Relaxed structures from a DFT study of these cases:
- a single Cu adatom on Ru(0001), with a full layer of H in fcc hollows
- a 2-atom Cu cluster on Ru(0001), with a full layer of H in fcc hollows
- a 3-atom Cu cluster on Ru(0001), with a full layer of H in fcc hollows
- a 4-atom Cu cluster on Ru(0001), with a full layer of H in fcc hollows
- a 5-atom Cu cluster on Ru(0001), with a full layer of H in fcc hollows
- a 6-atom Cu cluster on Ru(0001), with a full layer of H in fcc hollows

They can include metastable forms and reference structures, such as a clean host or a free molecule. Learned potentials proposed many of the starting structures, and made any amorphous part.

A slab (Cu2H16Ru64), relaxed in RPBE with the first 32 atoms held:
82
Lattice="10.788 0 0 -5.394 9.3427 0 0 0 25.9" pbc="T T F"
Ru -0.002 1.559 2
Ru 2.695 1.559 2
Ru 5.392 1.559 2
Ru 8.089 1.559 2
Ru -1.35 3.894 2
Ru 1.347 3.894 2
Ru 4.044 3.894 2
Ru 6.741 3.894 2
Ru -2.699 6.23 2
Ru -0.002 6.23 2
Ru 2.695 6.23 2
Ru 5.392 6.23 2
Ru -4.047 8.566 2
Ru -1.35 8.566 2
Ru 1.347 8.566 2
Ru 4.044 8.566 2
Ru 1.347 0.78 4.126
Ru 4.044 0.78 4.126
Ru 6.741 0.78 4.126
Ru 9.438 0.78 4.126
Ru -0.002 3.116 4.126
Ru 2.695 3.116 4.126
Ru 5.392 3.116 4.126
Ru 8.089 3.116 4.126
Ru -1.35 5.452 4.126
Ru 1.347 5.452 4.126
Ru 4.044 5.452 4.126
Ru 6.741 5.452 4.126
Ru -2.699 7.787 4.126
Ru -0.002 7.787 4.126
Ru 2.695 7.787 4.126
Ru 5.392 7.787 4.126
Ru -0.001 1.558 6.279
Ru 2.695 1.558 6.279
Ru 5.392 1.56 6.28
Ru 8.09 1.56 6.281
Ru -1.351 3.893 6.281
Ru 1.347 3.894 6.28
Ru 4.045 3.893 6.28
Ru 6.741 3.894 6.267
Ru -2.7 6.23 6.281
Ru -0.003 6.229 6.274
Ru 2.696 6.229 6.274
Ru 5.394 6.23 6.281
Ru -4.047 8.566 6.279
Ru -1.351 8.566 6.28
Ru 1.347 8.567 6.274
Ru 4.044 8.566 6.28
Ru 1.347 0.78 8.438
Ru 4.041 0.78 8.437
Ru 6.741 0.772 8.431
Ru 9.44 0.78 8.437
Ru 0 3.114 8.437
Ru 2.694 3.114 8.437
Ru 5.386 3.112 8.446
Ru 8.096 3.112 8.446
Ru -1.343 5.456 8.431
Ru 1.347 5.453 8.435
Ru 4.037 5.456 8.431
Ru 6.741 5.459 8.446
Ru -2.699 7.79 8.437
Ru -0.001 7.787 8.435
Ru 2.695 7.787 8.435
Ru 5.393 7.79 8.437
H -0.002 0.002 9.492
H 2.695 0.002 9.492
H 1.347 2.337 9.492
H 4.054 2.343 9.501
H 6.74 2.312 9.546
H 9.428 2.343 9.501
H -2.676 4.687 9.545
H 0.003 4.676 9.488
H 2.691 4.676 9.488
H 5.371 4.685 9.547
H -1.345 7.011 9.488
H 1.347 7.009 9.487
H 4.039 7.011 9.488
H 6.741 6.997 9.501
H -0.001 9.339 9.487
H 2.695 9.339 9.488
Cu 6.742 3.895 10.678
Cu 6.771 3.906 12.964

A slab (Cu2H16Ru64), relaxed in PBEsol with the first 32 atoms held:
82
Lattice="10.788 0 0 -5.394 9.3427 0 0 0 25.9" pbc="T T F"
Ru -0.002 1.559 2
Ru 2.695 1.559 2
Ru 5.392 1.559 2
Ru 8.089 1.559 2
Ru -1.35 3.894 2
Ru 1.347 3.894 2
Ru 4.044 3.894 2
Ru 6.741 3.894 2
Ru -2.699 6.23 2
Ru -0.002 6.23 2
Ru 2.695 6.23 2
Ru 5.392 6.23 2
Ru -4.047 8.566 2
Ru -1.35 8.566 2
Ru 1.347 8.566 2
Ru 4.044 8.566 2
Ru 1.347 0.78 4.126
Ru 4.044 0.78 4.126
Ru 6.741 0.78 4.126
Ru 9.438 0.78 4.126
Ru -0.002 3.116 4.126
Ru 2.695 3.116 4.126
Ru 5.392 3.116 4.126
Ru 8.089 3.116 4.126
Ru -1.35 5.452 4.126
Ru 1.347 5.452 4.126
Ru 4.044 5.452 4.126
Ru 6.741 5.452 4.126
Ru -2.699 7.787 4.126
Ru -0.002 7.787 4.126
Ru 2.695 7.787 4.126
Ru 5.392 7.787 4.126
Ru -0.001 1.558 6.224
Ru 2.695 1.558 6.224
Ru 5.392 1.56 6.226
Ru 8.09 1.56 6.226
Ru -1.351 3.893 6.226
Ru 1.347 3.895 6.223
Ru 4.044 3.893 6.225
Ru 6.741 3.894 6.215
Ru -2.7 6.23 6.226
Ru -0.003 6.229 6.22
Ru 2.697 6.229 6.22
Ru 5.394 6.23 6.226
Ru -4.047 8.566 6.224
Ru -1.35 8.566 6.223
Ru 1.347 8.567 6.22
Ru 4.044 8.566 6.223
Ru 1.347 0.78 8.33
Ru 4.042 0.777 8.328
Ru 6.741 0.772 8.328
Ru 9.44 0.777 8.328
Ru 0.002 3.115 8.328
Ru 2.692 3.115 8.328
Ru 5.383 3.11 8.335
Ru 8.099 3.11 8.335
Ru -1.343 5.455 8.328
Ru 1.347 5.45 8.328
Ru 4.037 5.455 8.328
Ru 6.741 5.463 8.336
Ru -2.697 7.791 8.328
Ru -0.003 7.788 8.328
Ru 2.696 7.788 8.328
Ru 5.391 7.79 8.328
H -0.002 0.002 9.364
H 2.695 0.002 9.364
H 5.394 0 9.364
H 8.088 0 9.364
H -1.344 2.334 9.363
H 1.347 2.337 9.364
H 4.038 2.334 9.363
H 6.74 2.306 9.423
H -2.672 4.69 9.423
H -0.001 4.675 9.364
H 2.695 4.675 9.364
H 5.367 4.688 9.424
H -4.047 7.015 9.363
H -1.348 7.008 9.364
H 1.347 7.009 9.357
H 4.041 7.008 9.364
Cu 6.741 3.894 10.45
Cu 6.777 3.881 12.673

A slab (Cu3H16Ru64), relaxed in r2SCAN+rVV10 with the first 32 atoms held:
83
Lattice="10.788 0 0 -5.394 9.3427 0 0 0 25.9" pbc="T T F"
Ru -0.002 1.559 2
Ru 2.695 1.559 2
Ru 5.392 1.559 2
Ru 8.089 1.559 2
Ru -1.35 3.894 2
Ru 1.347 3.894 2
Ru 4.044 3.894 2
Ru 6.741 3.894 2
Ru -2.699 6.23 2
Ru -0.002 6.23 2
Ru 2.695 6.23 2
Ru 5.392 6.23 2
Ru -4.047 8.566 2
Ru -1.35 8.566 2
Ru 1.347 8.566 2
Ru 4.044 8.566 2
Ru 1.347 0.78 4.126
Ru 4.044 0.78 4.126
Ru 6.741 0.78 4.126
Ru 9.438 0.78 4.126
Ru -0.002 3.116 4.126
Ru 2.695 3.116 4.126
Ru 5.392 3.116 4.126
Ru 8.089 3.116 4.126
Ru -1.35 5.452 4.126
Ru 1.347 5.452 4.126
Ru 4.044 5.452 4.126
Ru 6.741 5.452 4.126
Ru -2.699 7.787 4.126
Ru -0.002 7.787 4.126
Ru 2.695 7.787 4.126
Ru 5.392 7.787 4.126
Ru -0.002 1.561 6.244
Ru 2.692 1.553 6.23
Ru 8.092 1.553 6.23
Ru -1.351 3.894 6.234
Ru 1.347 3.894 6.234
Ru 4.047 3.9 6.23
Ru 6.737 3.9 6.23
Ru -2.697 6.229 6.244
Ru -0.002 6.231 6.234
Ru 2.693 6.229 6.244
Ru 5.392 6.207 6.213
Ru -4.027 8.578 6.213
Ru -1.357 8.566 6.23
Ru 1.353 8.566 6.23
Ru 4.023 8.578 6.213
Ru 5.392 1.559 6.264
Ru 5.392 7.787 8.217
Ru 4.046 0.782 8.343
Ru 6.738 0.782 8.343
Ru -0.002 3.139 8.341
Ru 2.698 3.115 8.333
Ru 5.392 3.114 8.343
Ru 8.086 3.115 8.333
Ru -1.331 5.44 8.341
Ru 1.327 5.441 8.341
Ru -0.002 7.791 8.333
Ru 1.345 0.791 8.37
Ru 9.439 0.791 8.37
Ru 4.033 5.447 8.37
Ru 6.751 5.447 8.37
Ru -2.69 7.781 8.37
Ru 2.686 7.781 8.37
H 5.392 0.001 9.38
H 1.374 2.334 9.372
H 4.042 2.338 9.38
H 6.742 2.338 9.38
H 9.409 2.334 9.372
H -0.002 4.673 9.406
H 2.712 4.651 9.372
H 8.072 4.651 9.372
H -1.34 7.035 9.373
H 1.336 7.035 9.372
H 5.392 4.759 9.522
H -2.773 9.302 9.522
H 2.769 9.302 9.522
H -0.003 0.495 9.626
H -3.621 6.762 9.626
H 3.617 6.763 9.626
Cu 5.392 6.402 10.392
Cu -4.196 8.481 10.392
Cu 4.191 8.481 10.393

A slab (Cu3H16Ru64), relaxed in r2SCAN+rVV10 with the first 32 atoms held:
83
Lattice="10.788 0 0 -5.394 9.3427 0 0 0 25.9" pbc="T T F"
Ru -0.002 1.559 2
Ru 2.695 1.559 2
Ru 5.392 1.559 2
Ru 8.089 1.559 2
Ru -1.35 3.894 2
Ru 1.347 3.894 2
Ru 4.044 3.894 2
Ru 6.741 3.894 2
Ru -2.699 6.23 2
Ru -0.002 6.23 2
Ru 2.695 6.23 2
Ru 5.392 6.23 2
Ru -4.047 8.566 2
Ru -1.35 8.566 2
Ru 1.347 8.566 2
Ru 4.044 8.566 2
Ru 1.347 0.78 4.126
Ru 4.044 0.78 4.126
Ru 6.741 0.78 4.126
Ru 9.438 0.78 4.126
Ru -0.002 3.116 4.126
Ru 2.695 3.116 4.126
Ru 5.392 3.116 4.126
Ru 8.089 3.116 4.126
Ru -1.35 5.452 4.126
Ru 1.347 5.452 4.126
Ru 4.044 5.452 4.126
Ru 6.741 5.452 4.126
Ru -2.699 7.787 4.126
Ru -0.002 7.787 4.126
Ru 2.695 7.787 4.126
Ru 5.392 7.787 4.126
Ru -0.004 1.562 6.223
Ru 2.69 1.566 6.22
Ru 5.397 1.565 6.226
Ru 8.084 1.56 6.226
Ru -1.347 3.899 6.249
Ru 1.346 3.894 6.23
Ru 4.039 3.899 6.24
Ru 6.737 3.893 6.226
Ru -2.699 6.23 6.223
Ru -0.005 6.234 6.23
Ru 2.692 6.231 6.233
Ru 5.39 6.232 6.235
Ru -4.053 8.566 6.243
Ru -1.35 8.561 6.22
Ru 1.345 8.563 6.241
Ru 4.042 8.566 6.235
Ru 4.064 0.796 8.271
Ru 6.75 0.792 8.343
Ru 9.431 0.784 8.337
Ru -0.007 3.12 8.343
Ru 5.405 3.123 8.343
Ru 8.079 3.113 8.346
Ru -1.353 5.449 8.343
Ru 6.738 5.449 8.338
Ru 1.344 5.454 8.339
Ru 4.04 5.46 8.346
Ru 2.698 7.785 8.347
Ru 5.366 7.775 8.343
Ru 1.342 0.779 8.356
Ru 2.69 3.115 8.374
Ru -2.706 7.789 8.357
Ru -0.008 7.789 8.374
H -0.012 0.023 9.367
H 8.089 0.01 9.378
H 6.731 2.336 9.4
H 9.434 2.341 9.377
H 4.044 2.435 9.439
H -0.009 4.673 9.382
H 2.69 4.659 9.383
H 5.396 4.674 9.378
H 8.088 4.673 9.376
H -4.038 6.995 9.368
H 1.329 7.016 9.384
H 4.038 7.009 9.4
H 0.079 9.301 9.44
H 1.394 2.311 9.501
H -1.352 7.067 9.5
H -3.085 9.124 9.565
Cu 2.774 1.46 10.454
Cu -1.401 8.69 10.453
Cu 3.76 0.62 12.36

A slab (Cu3H16Ru64), relaxed in r2SCAN+rVV10 with the first 32 atoms held:
83
Lattice="10.788 0 0 -5.394 9.3427 0 0 0 25.9" pbc="T T F"
Ru -0.002 1.559 2
Ru 2.695 1.559 2
Ru 5.392 1.559 2
Ru 8.089 1.559 2
Ru -1.35 3.894 2
Ru 1.347 3.894 2
Ru 4.044 3.894 2
Ru 6.741 3.894 2
Ru -2.699 6.23 2
Ru -0.002 6.23 2
Ru 2.695 6.23 2
Ru 5.392 6.23 2
Ru -4.047 8.566 2
Ru -1.35 8.566 2
Ru 1.347 8.566 2
Ru 4.044 8.566 2
Ru 1.347 0.78 4.126
Ru 4.044 0.78 4.126
Ru 6.741 0.78 4.126
Ru 9.438 0.78 4.126
Ru -0.002 3.116 4.126
Ru 2.695 3.116 4.126
Ru 5.392 3.116 4.126
Ru 8.089 3.116 4.126
Ru -1.35 5.452 4.126
Ru 1.347 5.452 4.126
Ru 4.044 5.452 4.126
Ru 6.741 5.452 4.126
Ru -2.699 7.787 4.126
Ru -0.002 7.787 4.126
Ru 2.695 7.787 4.126
Ru 5.392 7.787 4.126
Ru -0.003 1.555 6.239
Ru 2.691 1.553 6.218
Ru 5.395 1.557 6.243
Ru 8.088 1.558 6.234
Ru -1.348 3.895 6.226
Ru 1.339 3.899 6.224
Ru 4.047 3.901 6.218
Ru 6.741 3.897 6.219
Ru -2.704 6.233 6.248
Ru -0.001 6.228 6.226
Ru 2.698 6.234 6.239
Ru 5.39 6.229 6.231
Ru -4.048 8.569 6.23
Ru -1.352 8.565 6.219
Ru 1.347 8.568 6.234
Ru 4.045 8.565 6.232
Ru 6.762 0.768 8.345
Ru 9.431 0.776 8.347
Ru -0.016 3.128 8.341
Ru 2.67 3.131 8.274
Ru 8.091 3.119 8.338
Ru -1.344 5.448 8.348
Ru 1.329 5.458 8.342
Ru 6.743 5.453 8.343
Ru -2.699 7.785 8.343
Ru -0.004 7.785 8.338
Ru 2.695 7.795 8.347
Ru 5.389 7.789 8.34
Ru 1.35 0.78 8.375
Ru 4.046 0.778 8.352
Ru 5.396 3.115 8.352
Ru 4.045 5.449 8.375
H 0.015 0.011 9.385
H 8.09 0.001 9.4
H 1.281 2.301 9.44
H 9.432 2.344 9.376
H 6.744 2.354 9.368
H -2.698 4.676 9.377
H 0 4.672 9.399
H 2.694 4.749 9.44
H -4.043 7.006 9.378
H -1.353 7.006 9.377
H 1.338 7.01 9.376
H 4.044 6.989 9.385
H -0.015 9.333 9.368
H 2.686 0.062 9.502
H 4.399 2.132 9.541
H 5.335 4.651 9.502
Cu 2.736 1.681 10.458
Cu 3.958 3.798 10.458
Cu 3.149 2.854 12.4

A slab (Cu3H16Ru64), relaxed in RPBE with the first 32 atoms held:
83
Lattice="10.788 0 0 -5.394 9.3427 0 0 0 25.9" pbc="T T F"
Ru -0.002 1.559 2
Ru 2.695 1.559 2
Ru 5.392 1.559 2
Ru 8.089 1.559 2
Ru -1.35 3.894 2
Ru 1.347 3.894 2
Ru 4.044 3.894 2
Ru 6.741 3.894 2
Ru -2.699 6.23 2
Ru -0.002 6.23 2
Ru 2.695 6.23 2
Ru 5.392 6.23 2
Ru -4.047 8.566 2
Ru -1.35 8.566 2
Ru 1.347 8.566 2
Ru 4.044 8.566 2
Ru 1.347 0.78 4.126
Ru 4.044 0.78 4.126
Ru 6.741 0.78 4.126
Ru 9.438 0.78 4.126
Ru -0.002 3.116 4.126
Ru 2.695 3.116 4.126
Ru 5.392 3.116 4.126
Ru 8.089 3.116 4.126
Ru -1.35 5.452 4.126
Ru 1.347 5.452 4.126
Ru 4.044 5.452 4.126
Ru 6.741 5.452 4.126
Ru -2.699 7.787 4.126
Ru -0.002 7.787 4.126
Ru 2.695 7.787 4.126
Ru 5.392 7.787 4.126
Ru -0.002 1.559 6.295
Ru 2.692 1.553 6.274
Ru 5.392 1.559 6.313
Ru 8.092 1.553 6.274
Ru -1.351 3.894 6.281
Ru 1.348 3.894 6.281
Ru 4.047 3.9 6.274
Ru 6.737 3.9 6.274
Ru -2.699 6.23 6.295
Ru -0.002 6.231 6.281
Ru 2.695 6.23 6.295
Ru 5.392 6.214 6.266
Ru -4.033 8.574 6.266
Ru -1.357 8.566 6.274
Ru 1.353 8.566 6.274
Ru 4.03 8.574 6.266
Ru 5.392 7.787 8.328
Ru 4.045 0.781 8.433
Ru 6.739 0.781 8.433
Ru -0.002 3.137 8.432
Ru 2.697 3.115 8.421
Ru 5.392 3.114 8.433
Ru 8.087 3.115 8.421
Ru -1.331 5.441 8.432
Ru 1.328 5.441 8.432
Ru -0.002 7.79 8.422
Ru 1.347 0.788 8.47
Ru 9.438 0.788 8.47
Ru 4.037 5.448 8.47
Ru 6.748 5.448 8.471
Ru -2.692 7.783 8.471
Ru 2.689 7.783 8.471
H 5.392 0.002 9.487
H 1.377 2.338 9.483
H 4.044 2.337 9.487
H 6.74 2.337 9.487
H 9.407 2.338 9.483
H 2.71 4.646 9.483
H 8.075 4.646 9.483
H -0.002 4.673 9.513
H -1.334 7.035 9.483
H 1.331 7.035 9.483
H 5.392 4.743 9.635
H -2.759 9.31 9.635
H 2.755 9.31 9.635
H -0.002 0.532 9.721
H -3.587 6.744 9.721
H 3.584 6.744 9.721
Cu 5.392 6.373 10.593
Cu -4.171 8.494 10.592
Cu 4.168 8.494 10.592

A slab (Cu3H16Ru64), relaxed in PBEsol with the first 32 atoms held:
83
Lattice="10.788 0 0 -5.394 9.3427 0 0 0 25.9" pbc="T T F"
Ru -0.002 1.559 2
Ru 2.695 1.559 2
Ru 5.392 1.559 2
Ru 8.089 1.559 2
Ru -1.35 3.894 2
Ru 1.347 3.894 2
Ru 4.044 3.894 2
Ru 6.741 3.894 2
Ru -2.699 6.23 2
Ru -0.002 6.23 2
Ru 2.695 6.23 2
Ru 5.392 6.23 2
Ru -4.047 8.566 2
Ru -1.35 8.566 2
Ru 1.347 8.566 2
Ru 4.044 8.566 2
Ru 1.347 0.78 4.126
Ru 4.044 0.78 4.126
Ru 6.741 0.78 4.126
Ru 9.438 0.78 4.126
Ru -0.002 3.116 4.126
Ru 2.695 3.116 4.126
Ru 5.392 3.116 4.126
Ru 8.089 3.116 4.126
Ru -1.35 5.452 4.126
Ru 1.347 5.452 4.126
Ru 4.044 5.452 4.126
Ru 6.741 5.452 4.126
Ru -2.699 7.787 4.126
Ru -0.002 7.787 4.126
Ru 2.695 7.787 4.126
Ru 5.392 7.787 4.126
Ru -0.002 1.561 6.235
Ru 2.693 1.554 6.223
Ru 5.392 1.559 6.249
Ru 8.092 1.554 6.222
Ru -1.351 3.894 6.225
Ru 1.347 3.894 6.226
Ru 4.047 3.899 6.222
Ru 6.737 3.899 6.223
Ru -2.697 6.229 6.235
Ru -0.002 6.231 6.226
Ru 2.694 6.229 6.235
Ru 5.392 6.208 6.208
Ru -4.028 8.577 6.208
Ru -1.356 8.566 6.223
Ru 1.352 8.566 6.223
Ru 4.025 8.577 6.208
Ru 5.393 7.787 8.209
Ru 4.048 0.782 8.33
Ru 6.737 0.782 8.33
Ru -0.002 3.137 8.328
Ru 2.697 3.115 8.319
Ru 5.392 3.111 8.33
Ru 8.088 3.115 8.319
Ru -1.332 5.441 8.328
Ru 1.328 5.441 8.328
Ru -0.002 7.789 8.319
Ru 1.344 0.791 8.354
Ru 9.44 0.791 8.354
Ru 4.033 5.448 8.355
Ru 6.752 5.448 8.355
Ru -2.69 7.78 8.355
Ru 2.687 7.78 8.354
H 5.392 -0.001 9.365
H 1.371 2.338 9.36
H 4.042 2.339 9.365
H 6.743 2.339 9.365
H 9.414 2.338 9.36
H -0.002 4.673 9.388
H 2.707 4.652 9.36
H 8.078 4.652 9.36
H -1.338 7.029 9.36
H 1.335 7.03 9.36
H 5.392 4.74 9.494
H -2.757 9.31 9.494
H 2.754 9.311 9.494
H -0.002 0.521 9.618
H -3.597 6.749 9.619
H 3.593 6.749 9.619
Cu 5.392 6.399 10.367
Cu -4.193 8.481 10.367
Cu 4.19 8.481 10.367

A slab (Cu3H16Ru64), relaxed in RPBE with the first 32 atoms held:
83
Lattice="10.788 0 0 -5.394 9.3427 0 0 0 25.9" pbc="T T F"
Ru -0.002 1.559 2
Ru 2.695 1.559 2
Ru 5.392 1.559 2
Ru 8.089 1.559 2
Ru -1.35 3.894 2
Ru 1.347 3.894 2
Ru 4.044 3.894 2
Ru 6.741 3.894 2
Ru -2.699 6.23 2
Ru -0.002 6.23 2
Ru 2.695 6.23 2
Ru 5.392 6.23 2
Ru -4.047 8.566 2
Ru -1.35 8.566 2
Ru 1.347 8.566 2
Ru 4.044 8.566 2
Ru 1.347 0.78 4.126
Ru 4.044 0.78 4.126
Ru 6.741 0.78 4.126
Ru 9.438 0.78 4.126
Ru -0.002 3.116 4.126
Ru 2.695 3.116 4.126
Ru 5.392 3.116 4.126
Ru 8.089 3.116 4.126
Ru -1.35 5.452 4.126
Ru 1.347 5.452 4.126
Ru 4.044 5.452 4.126
Ru 6.741 5.452 4.126
Ru -2.699 7.787 4.126
Ru -0.002 7.787 4.126
Ru 2.695 7.787 4.126
Ru 5.392 7.787 4.126
Ru -0.002 1.555 6.287
Ru 2.693 1.554 6.269
Ru 5.393 1.558 6.294
Ru 8.088 1.558 6.283
Ru -1.348 3.894 6.274
Ru 1.344 3.896 6.274
Ru 4.046 3.899 6.269
Ru 6.741 3.896 6.268
Ru -2.704 6.233 6.297
Ru 0 6.228 6.274
Ru 2.699 6.233 6.287
Ru 5.39 6.229 6.279
Ru -4.047 8.569 6.279
Ru -1.352 8.565 6.268
Ru 1.347 8.567 6.283
Ru 4.045 8.565 6.28
Ru 6.762 0.768 8.435
Ru 9.433 0.776 8.438
Ru -0.015 3.126 8.43
Ru 2.675 3.128 8.374
Ru 8.092 3.118 8.428
Ru -1.345 5.449 8.439
Ru 1.331 5.458 8.43
Ru 6.745 5.453 8.432
Ru -2.698 7.783 8.432
Ru -0.002 7.784 8.428
Ru 2.697 7.793 8.438
Ru 5.39 7.789 8.43
Ru 1.351 0.779 8.477
Ru 4.046 0.779 8.453
Ru 5.395 3.115 8.453
Ru 4.046 5.449 8.477
H 0.012 0.008 9.498
H 8.091 0.001 9.507
H -1.353 2.343 9.486
H 6.751 2.355 9.48
H -2.697 4.675 9.488
H -0.001 4.673 9.503
H -4.042 7.005 9.487
H -1.351 7.006 9.488
H 1.34 7.008 9.486
H 4.045 6.994 9.498
H -0.012 9.327 9.48
H 2.686 0.054 9.616
H 1.283 2.303 9.553
H 2.694 4.745 9.554
H 5.342 4.655 9.616
H 4.414 2.123 9.665
Cu 2.729 1.659 10.653
Cu 3.974 3.815 10.653
Cu 3.182 2.835 12.674

A slab (Cu3H16Ru64), relaxed in PBEsol with the first 32 atoms held:
83
Lattice="10.788 0 0 -5.394 9.3427 0 0 0 25.9" pbc="T T F"
Ru -0.002 1.559 2
Ru 2.695 1.559 2
Ru 5.392 1.559 2
Ru 8.089 1.559 2
Ru -1.35 3.894 2
Ru 1.347 3.894 2
Ru 4.044 3.894 2
Ru 6.741 3.894 2
Ru -2.699 6.23 2
Ru -0.002 6.23 2
Ru 2.695 6.23 2
Ru 5.392 6.23 2
Ru -4.047 8.566 2
Ru -1.35 8.566 2
Ru 1.347 8.566 2
Ru 4.044 8.566 2
Ru 1.347 0.78 4.126
Ru 4.044 0.78 4.126
Ru 6.741 0.78 4.126
Ru 9.438 0.78 4.126
Ru -0.002 3.116 4.126
Ru 2.695 3.116 4.126
Ru 5.392 3.116 4.126
Ru 8.089 3.116 4.126
Ru -1.35 5.452 4.126
Ru 1.347 5.452 4.126
Ru 4.044 5.452 4.126
Ru 6.741 5.452 4.126
Ru -2.699 7.787 4.126
Ru -0.002 7.787 4.126
Ru 2.695 7.787 4.126
Ru 5.392 7.787 4.126
Ru -0.003 1.555 6.231
Ru 2.692 1.553 6.212
Ru 5.395 1.557 6.235
Ru 8.089 1.557 6.226
Ru -1.348 3.894 6.218
Ru 1.34 3.898 6.217
Ru 4.047 3.9 6.212
Ru 6.741 3.897 6.213
Ru -2.704 6.233 6.239
Ru 0 6.228 6.219
Ru 2.698 6.233 6.231
Ru 5.39 6.229 6.224
Ru -4.047 8.568 6.224
Ru -1.352 8.564 6.213
Ru 1.348 8.567 6.226
Ru 4.045 8.565 6.225
Ru 4.047 0.777 8.339
Ru 6.763 0.767 8.331
Ru 9.432 0.776 8.332
Ru -0.015 3.127 8.326
Ru 2.671 3.13 8.265
Ru 5.397 3.114 8.339
Ru 8.092 3.118 8.323
Ru -1.343 5.448 8.332
Ru 1.33 5.457 8.326
Ru 6.744 5.453 8.329
Ru -2.698 7.784 8.329
Ru -0.003 7.784 8.323
Ru 2.696 7.794 8.332
Ru 5.39 7.788 8.326
Ru 1.351 0.779 8.362
Ru 4.047 5.448 8.362
H 0.015 0.01 9.371
H 8.091 0.001 9.384
H -1.354 2.343 9.361
H 1.28 2.302 9.429
H 6.746 2.353 9.354
H -2.696 4.675 9.361
H 0 4.672 9.381
H 2.693 4.749 9.429
H -4.042 7.005 9.364
H -1.351 7.005 9.361
H 1.34 7.009 9.361
H 4.044 6.99 9.371
H -0.013 9.332 9.355
H 2.688 0.057 9.486
H 4.42 2.12 9.539
H 5.341 4.652 9.486
Cu 2.741 1.677 10.438
Cu 3.964 3.795 10.438
Cu 3.17 2.841 12.382

A slab (Cu4H16Ru64), relaxed in r2SCAN+rVV10 with the first 32 atoms held:
84
Lattice="10.788 0 0 -5.394 9.3427 0 0 0 25.9" pbc="T T F"
Ru -0.002 1.559 2
Ru 2.695 1.559 2
Ru 5.392 1.559 2
Ru 8.089 1.559 2
Ru -1.35 3.894 2
Ru 1.347 3.894 2
Ru 4.044 3.894 2
Ru 6.741 3.894 2
Ru -2.699 6.23 2
Ru -0.002 6.23 2
Ru 2.695 6.23 2
Ru 5.392 6.23 2
Ru -4.047 8.566 2
Ru -1.35 8.566 2
Ru 1.347 8.566 2
Ru 4.044 8.566 2
Ru 1.347 0.78 4.126
Ru 4.044 0.78 4.126
Ru 6.741 0.78 4.126
Ru 9.438 0.78 4.126
Ru -0.002 3.116 4.126
Ru 2.695 3.116 4.126
Ru 5.392 3.116 4.126
Ru 8.089 3.116 4.126
Ru -1.35 5.452 4.126
Ru 1.347 5.452 4.126
Ru 4.044 5.452 4.126
Ru 6.741 5.452 4.126
Ru -2.699 7.787 4.126
Ru -0.002 7.787 4.126
Ru 2.695 7.787 4.126
Ru 5.392 7.787 4.126
Ru -0.001 1.563 6.231
Ru 2.692 1.556 6.214
Ru 5.393 1.564 6.239
Ru 8.088 1.56 6.23
Ru -1.351 3.892 6.247
Ru 1.342 3.873 6.221
Ru 4.051 3.89 6.237
Ru 6.736 3.891 6.239
Ru -2.692 6.229 6.24
Ru -0.019 6.24 6.194
Ru 2.711 6.245 6.221
Ru 5.393 6.234 6.214
Ru -1.346 8.56 6.24
Ru 1.348 8.568 6.248
Ru 4.04 8.563 6.232
Ru -4.045 8.564 6.26
Ru 1.313 5.471 8.226
Ru 1.35 0.776 8.34
Ru 4.032 0.776 8.331
Ru 6.747 0.803 8.338
Ru 9.431 0.784 8.332
Ru 2.682 3.041 8.339
Ru 8.073 3.099 8.338
Ru 4.102 5.5 8.339
Ru 6.738 5.464 8.331
Ru 5.398 7.787 8.34
Ru -0.018 3.113 8.389
Ru 5.407 3.108 8.393
Ru -1.342 5.452 8.37
Ru -2.704 7.79 8.354
Ru 0.002 7.78 8.37
Ru 2.69 7.803 8.389
H 2.709 4.665 9.127
H 0.003 -0.001 9.366
H -1.333 2.321 9.386
H 6.72 2.349 9.42
H -2.701 4.702 9.357
H -4.043 7.013 9.392
H -2.701 9.339 9.392
H -0.028 9.332 9.357
H 2.718 9.338 9.387
H 4.087 2.343 9.479
H 1.308 2.397 9.517
H 5.409 4.633 9.479
H -1.288 6.973 9.517
H 3.973 7.012 9.517
H -0.347 4.408 9.664
H 1.404 7.441 9.664
Cu 3.876 3.991 10.445
Cu 0.161 6.136 10.416
Cu 1.371 4.026 10.455
Cu 2.593 6.143 10.455
